Relaxed surfaces of Ba10V6O25 (P-6)

Miller indices refer to the conventional cell with roughly a = 10.4 Å, c = 7.8 Å. A slab's termination, or an adsorbate's site, needn't be the most stable one. Unless it was free, the lattice is the bulk crystal's, which may come from another functional.

A (0001) slab (20 Ba, 50 O and 12 V atoms), relaxed in r2SCAN+rVV10 with the first 39 atoms held:
82
Lattice="10.4114 0 0 -5.2057 9.0165 0 0 0 31.4916" pbc="T T F"
O 3.217 0.842 12.427
O 8.074 2.365 12.427
O 4.326 5.81 12.427
O 0 0 13.816
V 4.067 0.318 13.816
O 5.558 1.143 13.816
Ba 1.089 2.176 13.816
V 8.102 3.363 13.816
O 3.417 3.631 13.816
O 6.642 4.242 13.816
O -0.93 4.386 13.816
V 3.448 5.336 13.816
O 1.872 6.019 13.816
Ba -3.866 6.985 13.816
O -0.943 7.629 13.816
Ba 2.776 8.872 13.816
O 3.217 0.842 15.206
O 8.074 2.365 15.206
O 4.326 5.81 15.206
Ba 0 6.011 15.736
Ba 5.206 3.006 15.756
O 0.793 3.037 16.393
O -2.972 6.812 16.393
O 2.18 8.185 16.393
Ba 2.773 0.153 17.734
O 6.237 1.39 17.734
Ba 8.892 2.325 17.734
O 3.291 2.92 17.734
V 1.696 3.56 17.734
O 6.089 4.707 17.734
O -1.495 4.88 17.734
O 1.727 5.282 17.734
V -2.971 5.767 17.734
Ba 3.952 6.539 17.734
O -0.232 7.871 17.734
V 1.274 8.706 17.734
O 0.793 3.037 19.076
O -2.972 6.812 19.076
O 2.18 8.185 19.076
Ba 0 6.011 8.157
O 0.613 3.282 8.478
O -2.67 6.844 8.478
O 2.057 7.907 8.478
O 6.363 1.313 9.769
O 3.161 2.85 9.769
V 1.606 3.528 9.844
O 6.093 4.854 9.769
V -2.953 5.861 9.844
V 1.347 8.644 9.844
Ba 2.857 0.198 10.027
Ba 8.812 2.375 10.027
O -1.497 4.923 10.012
O 1.691 5.259 10.012
Ba 3.948 6.443 10.027
O -0.194 7.852 10.012
O 0.741 2.842 11.141
O -3.115 6.954 11.141
O 2.374 8.238 11.141
Ba 5.206 3.006 11.81
Ba 0 6.011 12.012
Ba 5.206 3.006 19.713
Ba 0 6.011 19.939
O 3.249 0.972 20.164
O 7.945 2.328 20.164
O 4.423 5.717 20.164
O 0 0 21.124
V 3.997 0.367 21.599
Ba 1.076 2.156 21.572
V 8.095 3.279 21.599
O -0.87 4.164 21.55
V 3.524 5.371 21.599
O 2.035 6.181 21.55
Ba -3.877 7.006 21.572
O -1.165 7.688 21.55
Ba 2.8 8.871 21.572
O 5.546 1.127 21.682
O 3.409 3.65 21.682
O 6.662 4.239 21.682
O 3.126 0.954 22.927
O 8.022 2.23 22.927
O 4.469 5.832 22.927
Ba 5.206 3.006 23.423

A (0001) slab (20 Ba, 50 O and 12 V atoms), relaxed in r2SCAN+rVV10 with the first 36 atoms held:
82
Lattice="10.4114 0 0 -5.2057 9.0165 0 0 0 30.8346" pbc="T T F"
O 0 0 13.159
V 4.067 0.318 13.159
O 5.558 1.143 13.159
Ba 1.089 2.176 13.159
V 8.102 3.363 13.159
O 3.417 3.631 13.159
O 6.642 4.242 13.159
O -0.93 4.386 13.159
V 3.448 5.336 13.159
O 1.872 6.019 13.159
Ba -3.866 6.985 13.159
O -0.943 7.629 13.159
Ba 2.776 8.872 13.159
O 3.217 0.842 14.549
O 8.074 2.365 14.549
O 4.326 5.81 14.549
Ba 5.206 3.006 15.099
Ba 0 6.011 15.079
O 0.793 3.037 15.736
O -2.972 6.812 15.736
O 2.18 8.185 15.736
Ba 2.773 0.153 17.077
O 6.237 1.39 17.077
Ba 8.892 2.325 17.077
O 3.291 2.92 17.077
V 1.696 3.56 17.077
O 6.089 4.707 17.077
O -1.495 4.88 17.077
O 1.727 5.282 17.077
V -2.971 5.767 17.077
Ba 3.952 6.539 17.077
O -0.232 7.871 17.077
V 1.274 8.706 17.077
O 0.793 3.037 18.419
O -2.972 6.812 18.419
O 2.18 8.185 18.419
O 0.908 2.3 8.272
O -3.668 7.081 8.272
O 2.76 8.653 8.272
O -1.725 4.975 8.981
O 1.76 5.035 8.981
O -0.034 8.023 8.981
Ba 2.88 0.155 9.142
Ba 8.837 2.417 9.142
Ba 3.9 6.445 9.142
V 1.654 3.371 9.365
V -3.113 5.898 9.365
V 1.459 8.764 9.365
O 6.432 1.406 9.635
O 3.208 2.743 9.635
O 5.977 4.867 9.635
O 0.635 3.286 10.761
O -2.677 6.823 10.761
O 2.042 7.923 10.761
Ba 0 6.011 10.912
Ba 5.206 3.006 11.171
O 3.146 0.784 11.827
O 8.159 2.333 11.827
O 4.311 5.9 11.827
Ba 5.206 3.006 18.948
Ba 0 6.011 18.985
O 3.181 0.765 19.699
O 8.159 2.372 19.699
O 4.277 5.88 19.699
O 0 0 20.699
Ba 1.096 2.132 20.835
Ba -3.907 7.001 20.835
Ba 2.811 8.9 20.835
O 5.562 1.129 21.016
O 3.402 3.636 21.016
O 6.653 4.252 21.016
V 4.051 0.324 21.087
V 8.105 3.346 21.087
V 3.461 5.346 21.087
O -0.86 4.337 21.227
O 1.879 6.104 21.227
O -1.02 7.592 21.227
O 3.267 1.002 22.417
O 7.91 2.328 22.417
O 4.44 5.687 22.417
Ba 5.206 3.006 22.816
Ba 0 6.011 22.823

A (10-11) slab (20 Ba, 50 O and 12 V atoms), relaxed in r2SCAN+rVV10 with the first 37 atoms held:
82
Lattice="10.4114 0 0 5.2057 11.9455 0 0 0 28.5521" pbc="T T F"
V 7.44 6.923 11.934
O 5.558 0.863 12.01
O 8.074 2.697 12.257
Ba 5.206 3.541 12.252
O 12.138 6.557 12.252
O 7.439 8.591 12.261
O 8.917 6.253 12.516
V 4.067 0.24 12.551
O 6.089 6.122 12.63
O 11.204 3.982 12.713
O 0 0 12.76
Ba 13.188 11.836 12.855
O 3.217 1.547 13.256
Ba 10.411 8.418 13.283
V 12.108 5.257 13.382
O 9.469 10.898 13.67
O 3.291 4.774 13.802
O 4.326 8.614 13.814
Ba 6.546 10.412 14.092
Ba 8.892 4.325 14.192
O 11.204 5.742 14.738
O 12.284 9.683 14.726
O 6.237 3.619 14.805
O 7.385 1.062 15.25
Ba 5.206 6.136 15.239
V 13.86 9.167 15.174
Ba 2.773 2.685 15.617
O 9.482 8.45 15.797
V 6.48 2.335 15.921
O 6.642 8.341 15.892
O 14.737 10.436 15.912
O 8.074 6.014 16.074
O 2.233 0.026 16.15
Ba 10.411 10.936 16.18
O 13.828 7.881 16.292
O 4.974 1.705 16.468
V 8.102 7.678 16.468
O 4.474 3.523 7.939
Ba 6.332 5.158 8.52
O 12.289 4.314 8.863
O 10.647 10.296 9.046
V 3.454 3.932 9.253
O 12.463 7.958 9.289
Ba 5.408 0.948 9.393
O 6.673 3.241 9.949
O 9.532 3.307 9.942
Ba 8.157 9.524 9.898
O 4.299 5.263 10.035
V 11.468 9.102 10.009
O 8.062 0.908 10.176
O 7.371 6.87 10.189
O 3.506 2.603 10.341
Ba 10.627 5.645 10.28
V 8.153 2.546 10.565
O 10.098 8.22 10.621
O 8.396 11.684 11.139
Ba 1.085 1.679 11.401
Ba 3.858 7.631 11.428
O 12.304 9.658 11.387
O 3.432 4.725 17.095
O 7.49 2.88 17.195
Ba 9.109 0.517 17.465
Ba 11.732 6.665 17.491
O 5.665 6.153 17.784
V 2.243 0.027 17.864
O 7.863 7.912 18.146
O 6.711 0.041 18.163
O 2.381 1.688 18.246
Ba 5.152 8.752 18.211
O 11.454 9.245 18.248
O 8.869 11.199 18.445
V 4.339 5.299 18.466
O 6.024 11.277 18.461
Ba 7.877 5.151 18.681
V 12.147 10.559 19.135
Ba 4.867 1.555 19.219
O 9.946 6.362 19.164
O 3.427 6.496 19.212
O 13.829 10.444 19.266
O 5.066 4.106 19.463
Ba 9.544 8.67 19.897
O 11.256 10.729 20.546

A (10-10) slab (20 Ba, 50 O and 12 V atoms), relaxed in r2SCAN+rVV10 with the first 43 atoms held:
82
Lattice="7.8357 0 0 0 10.4114 0 0 0 33.6843" pbc="T T F"
O 2.576 8.178 12.281
O 5.259 8.178 12.281
Ba 3.918 1.254 12.554
O 0 3.334 13.074
Ba 1.919 5.206 13.082
Ba 5.916 5.206 13.082
O 1.39 0.88 13.283
O 6.446 0.88 13.283
V 3.918 8.177 13.325
V 0 1.757 13.757
O 3.918 3.479 13.811
O 3.918 6.7 14.213
O 3.918 9.528 14.386
O 0 6.135 14.707
O 0 8.975 14.851
O 0 1.789 15.461
V 3.918 3.509 15.533
V 0 7.515 15.73
Ba 1.94 0 16.087
Ba 5.896 0 16.087
O 2.576 4.413 16.056
O 5.259 4.413 16.056
O 3.918 1.915 16.173
O 1.39 7.543 16.728
O 6.446 7.543 16.728
Ba 3.918 6.725 16.768
Ba 0 4.117 16.917
O 3.918 9.38 17.702
O 0 10.059 17.949
O 1.39 1.989 18.251
O 6.446 1.989 18.251
V 0 1.139 18.774
Ba 3.918 2.433 18.94
O 0 5.206 19.093
Ba 0 7.635 19.238
V 3.918 9.137 19.404
O 2.576 8.232 19.925
O 5.259 8.232 19.925
O 3.918 0.232 20.238
O 0 0.943 20.481
Ba 0 3.866 21.124
O 2.576 2.972 21.297
O 5.259 2.972 21.297
Ba 0 9.339 8.155
O 3.918 4.634 8.927
O 0 4.959 8.905
O 1.343 7.454 9.199
O 6.493 7.454 9.199
V 0 6.432 9.665
Ba 3.918 7.265 9.88
O 0 0.219 9.97
Ba 0 2.718 10.342
V 3.918 3.981 10.452
O 2.537 3.068 10.93
O 5.299 3.068 10.93
O 0 6.189 11.373
O 3.918 5.407 11.456
Ba 0 9.103 12.105
Ba 3.918 6.472 21.491
O 0 8.532 22.082
Ba 1.903 10.39 22.175
Ba 5.933 10.39 22.175
V 3.918 2.966 22.328
O 1.396 6.098 22.323
O 6.439 6.098 22.323
O 3.918 8.644 22.745
V 0 6.982 22.796
O 3.918 1.502 23.219
O 3.918 4.338 23.39
O 0 1.184 23.681
O 0 3.912 23.869
O 0 6.926 24.499
V 3.918 8.638 24.479
V 0 2.459 24.793
Ba 1.963 5.252 24.867
Ba 5.873 5.252 24.867
O 2.595 9.581 24.931
O 5.241 9.581 24.931
O 3.918 6.988 25.053
Ba 3.918 1.282 25.718
O 1.481 2.629 25.683
O 6.354 2.629 25.683

A (10-12) slab (30 Ba, 75 O and 18 V atoms), relaxed in r2SCAN+rVV10 with the first 52 atoms held:
123
Lattice="10.4114 0 0 0 19.6618 0 0 0 28.4177" pbc="T T F"
O 0.352 9.318 11.936
O 2.233 15.544 12.04
V 9.272 8.562 12.265
Ba 2.773 18.241 12.331
O 0.793 1.758 12.412
O 4.326 4.775 12.396
Ba 2.776 8.137 12.45
O 5.206 8.27 12.392
V 6.48 17.815 12.516
O 2.868 10.993 12.724
O 4.974 17.05 12.849
O 9.469 6.997 12.945
Ba 5.206 1.984 13.009
Ba 0 11.799 12.973
Ba 6.546 6.407 13.202
O 8.423 9.595 13.331
Ba 9.157 15.828 13.38
O 5.998 12.081 13.545
O 1.872 5.52 13.587
V 2.235 15.12 13.687
O 8.074 1.616 13.768
V 3.448 4.894 13.859
O 6.932 14.675 13.88
O 3.711 14.307 14.041
O 7.385 17.872 13.954
O 0.883 14.148 14.11
O 9.482 4.023 14.238
O 6.642 3.89 14.295
O 3.217 0.218 14.376
O 3.417 3.331 14.538
O 2.233 16.613 14.501
V 8.102 3.084 14.645
V 6.902 13.096 14.567
O 8.497 12.509 14.822
O 4.326 5.882 14.945
Ba 1.089 1.996 15.118
O 2.18 8.533 15.087
Ba 3.687 11.963 15.059
Ba 0 6.278 15.35
O 1.032 11.106 15.431
Ba 5.206 16.14 15.423
O 5.558 1.049 15.53
O 7.439 7.274 15.634
V 4.067 0.292 15.858
Ba 7.979 9.971 15.924
O 0 0 15.985
O 5.998 13.15 16.006
O 9.532 16.167 15.989
Ba 7.982 19.529 16.043
V 1.274 9.546 16.109
O 8.074 2.723 16.317
O 10.179 8.78 16.442
O 1.818 5.246 7.906
O 7.686 4.16 8.327
O 0.255 7.73 8.291
Ba 10.325 3.13 8.407
O 9.662 13.089 8.837
V 1.026 6.33 8.938
Ba 8.116 6.836 8.874
O 10.061 5.414 9.473
Ba 0.213 10.147 9.47
O 0.56 0.803 9.88
Ba 3.869 4.642 9.915
Ba 1.167 14.406 9.892
V 7.349 3.784 9.962
O 7.086 13.557 10.049
O 5.908 2.947 10.206
O 2.903 9.912 10.204
V 8.667 13.057 10.233
O 1.752 3.251 10.267
O 2.014 6.546 10.307
O 8.747 2.9 10.523
O 7.218 5.318 10.721
O 1.432 12.15 10.676
O 4.273 12.353 10.712
O 8.418 8.501 10.758
O 8.721 11.451 10.842
V 1.623 1.644 10.932
V 2.944 11.362 11.071
O 3.116 0.894 11.157
O 9.563 14.053 11.374
O 7.405 16.81 11.509
Ba 8.809 0.593 11.606
Ba 6.281 10.309 11.623
Ba 5.393 14.489 11.769
O 6.307 19.393 11.873
Ba 0.041 4.664 11.953
O 4.145 18.369 16.475
Ba 0.056 13.423 16.619
Ba 5.009 3.598 16.667
O 3.179 1.33 16.853
Ba 4.159 7.9 16.874
Ba 1.394 17.828 16.865
O 0.873 4.046 16.968
O 4.632 10.444 17.095
O 7.189 17.125 17.086
O 2.712 13.216 17.176
V 7.456 6.81 17.281
O 1.803 6.623 17.43
V 8.639 16.355 17.439
O 8.935 5.939 17.589
O 6.074 5.911 17.664
O 1.933 9.449 17.672
O 4.555 15.23 17.696
O 8.717 11.621 17.893
V 1.779 5.041 18.096
O 7.594 8.255 18.138
O 8.499 14.759 18.132
V 3.193 14.453 18.291
Ba 9.297 3.67 18.443
O 3.328 4.49 18.379
Ba 6.488 13.202 18.546
O 1.799 15.469 18.521
O 9.621 17.2 18.54
Ba 10.298 7.925 18.912
Ba 3.108 11.222 18.918
O 0.552 12.644 19.134
V 9.529 11.711 19.427
O 0.738 5.108 19.459
O 3.779 13.588 19.642
O 9.951 10.21 20.071
Ba 10.225 14.956 20.057
O 8.558 12.749 20.379
